Relaxed structures: F-43m TiNiSn(110) on I-42d CuGaS2(110)

3 cells of TiNiSn(110) on 2 of CuGaS2(110), with [1-1-2] along [1-10]; the film is strained by +4.0% and +2.5% in the plane and −2.4% along its normal. The learned potential PET-MAD placed the film on the substrate, for up to three pairs of terminations. DFT then relaxed up to 6 Å on each side of the interface, with the rest of the substrate held and the rest of the film rigid, and the same atoms of each slab alone.

The interface (24 Cu, 24 Ga, 33 Ni, 48 S, 33 Sn and 33 Ti atoms), relaxed in r2SCAN+rVV10:
195
Lattice="4.3727 6.0972 0 -8.5019 6.0972 0 0 0 57.6" pbc="T T F"
S -3.189 2.337 7.127
S -5.254 8.434 7.127
S -7.486 5.406 7.451
S -1.048 5.406 7.451
Cu -1.369 3.237 7.98
Ga -5.573 6.471 7.972
Ga 0.864 6.471 7.972
Cu -3.434 9.334 7.98
Cu -6.149 8.968 9.148
Cu 0.289 8.968 9.148
S -4.242 5.25 9.326
S 2.195 5.25 9.326
Ga -2.126 6.092 9.324
Ga 4.312 6.092 9.324
S 0.088 2.283 9.359
S -1.976 8.38 9.359
S -3.174 2.287 11.193
Ga -1.013 3.061 11.203
S -7.455 5.346 11.21
S -1.018 5.346 11.21
Cu -5.294 6.093 11.188
Cu 1.143 6.093 11.188
S -5.239 8.384 11.193
Ga -3.078 9.158 11.203
Cu 0 0 13.079
S 0.029 2.285 13.081
Ga -4.251 3.049 13.079
Ga 2.186 3.049 13.079
S -4.22 5.337 13.077
S 2.218 5.337 13.077
Cu -2.065 6.097 13.079
S -2.035 8.382 13.081
S -3.187 2.288 14.957
Cu -1.032 3.049 14.955
S -1.003 5.334 14.953
Ga -5.283 6.097 14.955
Ga 1.154 6.097 14.955
S -5.252 8.385 14.957
Cu -3.097 9.146 14.955
S -3.067 11.431 14.953
Ga 0 0 16.831
S 0.031 2.288 16.829
Cu -4.251 3.049 16.831
Cu 2.186 3.049 16.831
S -4.221 5.334 16.832
S 2.216 5.334 16.832
Ga -2.065 6.097 16.831
S -2.033 8.385 16.829
Ga -1.032 3.049 18.706
S -7.438 5.337 18.708
S -1.001 5.337 18.708
Cu -5.283 6.097 18.706
Cu 1.154 6.097 18.706
S -5.254 8.382 18.705
S 1.183 8.382 18.705
Ga -3.097 9.146 18.706
Cu 0 0 20.582
S 0.029 2.285 20.584
Ga -4.251 3.049 20.582
Ga 2.186 3.049 20.582
S -4.22 5.337 20.58
S 2.218 5.337 20.58
Cu -2.065 6.097 20.582
S -2.035 8.382 20.584
S -3.187 2.288 22.46
Cu -1.032 3.049 22.458
S -1.003 5.334 22.456
Ga -5.283 6.097 22.458
Ga 1.154 6.097 22.458
S -5.252 8.385 22.46
Cu -3.097 9.146 22.458
S -3.067 11.431 22.456
S 0.107 2.292 24.315
Cu -4.208 3.08 24.347
S -4.249 5.378 24.334
Ga -2.108 6.139 24.284
Ga 4.355 6.095 24.31
S -2.006 8.419 24.349
S 2.195 5.345 24.376
Cu -6.233 9.145 24.387
Ga -1.039 3.079 26.11
S -3.053 11.413 26.141
S -3.14 2.363 26.241
S -1.059 5.376 26.177
Cu 1.08 6.207 26.182
S -5.2 8.373 26.277
Ga -3.034 9.106 26.296
Cu -5.06 6.07 26.551
Ga -4.132 4.118 27.565
Cu -2.511 6.029 27.82
Cu -8.188 6.271 28.021
S -1.632 8.391 28.028
S 0.112 2.455 28.085
Ga -6.113 9.294 28.231
S 1.605 5.448 28.28
S -6.159 5.717 29.026
Sn -2.924 4.5 30
Ni -2.219 7.127 30.015
Ni -0.761 3.022 30.12
Ti -0.094 5.433 30.051
Ti -1.506 9.708 30.127
Ti -7.15 7.529 30.208
Sn -4.311 8.698 30.19
Sn 2.929 6.58 30.287
Ni -3.558 11.149 30.322
Ti -2.262 2.557 32.11
Ni -4.372 4.024 32.11
Ni 1.3 6.03 32.114
Ti -3.606 6.574 32.057
Sn -0.738 7.597 32.053
Sn 0.647 3.531 32.161
Ni -5.772 8.079 32.187
Ti -5.02 10.609 32.234
Sn -6.444 5.579 32.295
Ni -2.187 7.069 34.138
Ni -0.854 3.016 34.176
Sn -2.932 4.569 34.166
Ti -0.094 5.561 34.165
Sn 2.797 6.604 34.164
Ti -7.221 7.603 34.21
Sn -4.276 8.592 34.196
Ti -1.433 9.59 34.173
Ni -3.617 11.126 34.23
Ti -2.267 2.508 36.21
Sn 0.634 3.537 36.209
Ni -4.403 4.021 36.21
Sn -6.491 5.569 36.209
Ni 1.346 6.054 36.21
Ti -3.643 6.573 36.21
Sn -0.742 7.601 36.209
Ni -5.779 8.086 36.21
Ti -5.019 10.637 36.21
Ni -0.84 3.005 38.244
Sn -2.928 4.553 38.243
Ti -0.08 5.556 38.244
Sn 2.821 6.585 38.243
Ni -2.216 7.07 38.244
Ti -7.206 7.589 38.244
Sn -4.305 8.618 38.243
Ti -1.457 9.621 38.244
Ni -3.593 11.135 38.244
Ti -2.267 2.508 40.278
Sn 0.634 3.537 40.277
Ni -4.403 4.021 40.278
Sn -6.491 5.569 40.277
Ni 1.346 6.054 40.278
Ti -3.643 6.573 40.278
Sn -0.742 7.601 40.277
Ni -5.779 8.086 40.278
Ti -5.019 10.637 40.278
Ni -0.84 3.005 42.313
Sn -2.928 4.553 42.311
Ti -0.08 5.556 42.313
Sn 2.821 6.585 42.311
Ni -2.216 7.07 42.313
Ti -7.206 7.589 42.313
Sn -4.305 8.618 42.311
Ti -1.457 9.621 42.313
Ni -3.593 11.135 42.313
Ti -2.267 2.508 44.347
Sn 0.634 3.537 44.346
Ni -4.403 4.021 44.347
Sn -6.491 5.569 44.346
Ni 1.346 6.054 44.347
Ti -3.643 6.573 44.347
Sn -0.742 7.601 44.346
Ni -5.779 8.086 44.347
Ti -5.019 10.637 44.347
Ni -0.842 3.001 46.36
Sn -2.924 4.554 46.375
Ti -0.074 5.561 46.358
Sn 2.825 6.586 46.375
Ni -2.218 7.066 46.36
Ti -7.2 7.593 46.358
Sn -4.3 8.619 46.375
Ti -1.451 9.625 46.358
Ni -3.594 11.131 46.36
Ti -2.266 2.507 48.422
Sn 0.653 3.546 48.361
Ni -4.413 4.019 48.41
Sn -6.473 5.579 48.361
Ni 1.336 6.051 48.41
Ti -3.643 6.572 48.422
Sn -0.723 7.611 48.361
Ni -5.789 8.084 48.41
Ti -5.019 10.637 48.422
Ni -0.885 2.995 50.28
Ti -0.206 5.517 50.261
Ni -2.262 7.06 50.28
Ti -7.332 7.549 50.261
Ti -1.583 9.582 50.261
Ni -3.638 11.124 50.28
Sn -2.934 4.559 50.497
Sn 2.815 6.591 50.497
Sn -4.31 8.624 50.497

The strained slab of F-43m TiNiSn(110) alone (33 Ni, 33 Sn and 33 Ti atoms), relaxed in r2SCAN+rVV10:
99
Lattice="4.3727 6.0972 0 -8.5019 6.0972 0 0 0 33.6" pbc="T T F"
Sn -2.959 4.564 6.551
Sn 2.79 6.597 6.551
Sn -4.336 8.629 6.551
Ni -0.836 3.031 6.796
Ti -0.181 5.543 6.785
Ni -2.212 7.096 6.796
Ti -7.307 7.576 6.785
Ti -1.558 9.608 6.785
Ni -3.589 11.161 6.796
Ti -2.253 2.529 8.635
Ti -3.629 6.594 8.635
Ti -5.006 10.659 8.635
Sn 0.665 3.567 8.716
Ni -4.438 4.028 8.652
Sn -6.46 5.6 8.716
Ni 1.311 6.06 8.652
Sn -0.711 7.632 8.716
Ni -5.814 8.093 8.652
Ni -0.845 3.023 10.713
Sn -2.937 4.57 10.688
Ti -0.1 5.567 10.708
Sn 2.812 6.602 10.688
Ni -2.221 7.087 10.713
Ti -7.225 7.6 10.708
Sn -4.313 8.634 10.688
Ti -1.476 9.632 10.708
Ni -3.598 11.152 10.713
Ti -2.268 2.526 12.731
Sn 0.633 3.555 12.729
Ni -4.404 4.04 12.731
Sn -6.492 5.588 12.729
Ni 1.345 6.072 12.731
Ti -3.644 6.591 12.731
Sn -0.743 7.62 12.729
Ni -5.78 8.105 12.731
Ti -5.02 10.656 12.731
Ni -0.841 3.023 14.765
Sn -2.929 4.571 14.764
Ti -0.081 5.575 14.765
Sn 2.82 6.604 14.764
Ni -2.217 7.088 14.765
Ti -7.207 7.607 14.765
Sn -4.306 8.636 14.764
Ti -1.458 9.64 14.765
Ni -3.594 11.153 14.765
Ti -2.268 2.526 16.799
Sn 0.633 3.555 16.798
Ni -4.404 4.04 16.799
Sn -6.492 5.588 16.798
Ni 1.345 6.072 16.799
Ti -3.644 6.591 16.799
Sn -0.743 7.62 16.798
Ni -5.78 8.105 16.799
Ti -5.02 10.656 16.799
Ni -0.841 3.023 18.834
Sn -2.929 4.571 18.832
Ti -0.081 5.575 18.834
Sn 2.82 6.604 18.832
Ni -2.217 7.088 18.834
Ti -7.207 7.607 18.834
Sn -4.306 8.636 18.832
Ti -1.458 9.64 18.834
Ni -3.594 11.153 18.834
Ti -2.268 2.526 20.868
Sn 0.633 3.555 20.866
Ni -4.404 4.04 20.868
Sn -6.492 5.588 20.866
Ni 1.345 6.072 20.868
Ti -3.644 6.591 20.868
Sn -0.743 7.62 20.866
Ni -5.78 8.105 20.868
Ti -5.02 10.656 20.868
Ni -0.842 3.019 22.881
Sn -2.925 4.572 22.896
Ti -0.075 5.579 22.879
Sn 2.824 6.605 22.896
Ni -2.219 7.084 22.881
Ti -7.201 7.611 22.879
Sn -4.301 8.637 22.896
Ti -1.451 9.644 22.879
Ni -3.595 11.149 22.881
Ti -2.267 2.526 24.943
Sn 0.652 3.565 24.882
Ni -4.414 4.037 24.931
Sn -6.473 5.597 24.882
Ni 1.335 6.07 24.931
Ti -3.644 6.591 24.943
Sn -0.724 7.63 24.882
Ni -5.79 8.102 24.931
Ti -5.02 10.656 24.943
Ni -0.886 3.013 26.8
Ti -0.207 5.535 26.782
Ni -2.262 7.078 26.8
Ti -7.333 7.568 26.782
Ti -1.584 9.6 26.782
Ni -3.639 11.143 26.8
Sn -2.935 4.578 27.018
Sn 2.814 6.61 27.018
Sn -4.311 8.642 27.018
